Relaxed crystal structures

Sr3GeN3 (R-3), relaxed in HSE06:
{"group": "R-3", "cell": {"a": 9.664, "c": 9.787}, "sites": [["Sr", "18f", 0.0497, 0.28, 0.1736], ["Ge", "6c", 0, 0, 0.3697], ["N", "18f", 0.0407, 0.2047, 0.6928]]}

Sr9Sn3N2 (P-3m1), relaxed in HSE06:
{"group": "P-3m1", "cell": {"a": 7.446, "c": 9.145}, "sites": [["Sr", "3e", 0.5, 0, 0], ["Sr", "6i", 0.1752, 0.8248, 0.3212], ["Sn", "1a", 0, 0, 0], ["Sn", "2d", "1/3", "2/3", 0.6621], ["N", "2d", "1/3", "2/3", 0.1704]]}

Ca3Sn2N2 (I4/mmm), relaxed in HSE06:
{"group": "I4/mmm", "cell": {"a": 3.592, "c": 21.739}, "sites": [["Ca", "2a", 0, 0, 0], ["Ca", "4e", 0, 0, 0.199], ["Sn", "4e", 0, 0, 0.4027], ["N", "4e", 0, 0, 0.3086]]}

Ca3Sn2N2 (P21/m), relaxed in HSE06:
{"group": "P2_1/m", "cell": {"a": 8.983, "b": 3.755, "c": 9.511, "beta": 110.15}, "sites": [["Ca", "2e", 0.0028, 0.75, 0.6587], ["Ca", "2e", 0.6509, 0.75, 0.3598], ["Ca", "2e", 0.8452, 0.75, 0.9508], ["Sn", "2e", 0.7147, 0.25, 0.6521], ["Sn", "2e", 0.6126, 0.25, 0.0661], ["N", "2e", 0.819, 0.25, 0.4819], ["N", "2e", 0.9321, 0.25, 0.8309]]}
